Relaxed surfaces of YRh3Ti6 (Cmcm)

Miller indices refer to the conventional cell with roughly a = 4.3 Å, b = 37.4 Å, c = 4.3 Å. A slab's termination, or an adsorbate's site, needn't be the most stable one. Unless it was free, the lattice is the bulk crystal's, which may come from another functional.

A (010) slab (6 Rh, 12 Ti and 2 Y atoms), relaxed in r2SCAN:
20
Lattice="4.2713 0 0 0 4.2656 0 0 0 32.0333" pbc="T T F"
Y 0 1.066 7.726
Rh 2.136 3.199 8.665
Ti 2.136 1.066 10.14
Ti 0 3.199 10.141
Ti 0 1.066 11.922
Ti 2.136 3.199 11.944
Rh 2.136 1.066 13.538
Rh 0 3.199 13.54
Ti 0 1.066 15.142
Ti 2.136 3.199 15.134
Ti 2.136 1.066 16.9
Ti 0 3.199 16.891
Rh 0 1.066 18.493
Rh 2.136 3.199 18.495
Ti 2.136 1.066 20.089
Ti 0 3.199 20.111
Ti 0 1.066 21.893
Ti 2.136 3.199 21.893
Rh 2.136 1.066 23.368
Y 0 3.199 24.308

A (010) slab with Y2 beyond the crystal's formula (6 Rh, 12 Ti and 4 Y atoms), relaxed in r2SCAN:
22
Lattice="4.2713 0 0 0 4.2656 0 0 0 36.1764" pbc="T T F"
Y 0 3.199 7.834
Y 2.136 1.066 9.743
Rh 0 3.199 10.719
Ti 0 1.066 12.22
Ti 2.136 3.199 12.221
Ti 2.136 1.066 14.001
Ti 0 3.199 14.018
Rh 0 1.066 15.617
Rh 2.136 3.199 15.617
Ti 2.136 1.066 17.21
Ti 0 3.199 17.21
Ti 0 1.066 18.967
Ti 2.136 3.199 18.966
Rh 2.136 1.066 20.559
Rh 0 3.199 20.56
Ti 0 1.066 22.159
Ti 2.136 3.199 22.176
Ti 2.136 1.066 23.956
Ti 0 3.199 23.956
Rh 0 1.066 25.457
Y 2.136 3.199 26.434
Y 0 1.066 28.342

A (010) slab with Rh2Ti6Y4 beyond the crystal's formula (8 Rh, 18 Ti and 6 Y atoms), relaxed in r2SCAN:
32
Lattice="4.2713 0 0 0 4.2656 0 0 0 44.7659" pbc="T T F"
Y 0 1.066 7.068
Ti 2.136 3.199 7.879
Ti 2.136 1.066 9.514
Ti 0 3.199 9.515
Rh 0 1.066 11.076
Y 2.136 3.199 11.951
Y 0 1.066 14.02
Rh 2.136 3.199 15.001
Ti 2.136 1.066 16.509
Ti 0 3.199 16.509
Ti 0 1.066 18.29
Ti 2.136 3.199 18.312
Rh 2.136 1.066 19.91
Rh 0 3.199 19.91
Ti 0 1.066 21.507
Ti 2.136 3.199 21.503
Ti 2.136 1.066 23.263
Ti 0 3.199 23.259
Rh 0 1.066 24.855
Rh 2.136 3.199 24.856
Ti 2.136 1.066 26.454
Ti 0 3.199 26.476
Ti 0 1.066 28.257
Ti 2.136 3.199 28.257
Rh 2.136 1.066 29.765
Y 0 3.199 30.746
Y 2.136 1.066 32.815
Rh 0 3.199 33.69
Ti 0 1.066 35.251
Ti 2.136 3.199 35.252
Ti 2.136 1.066 36.886
Y 0 3.199 37.698
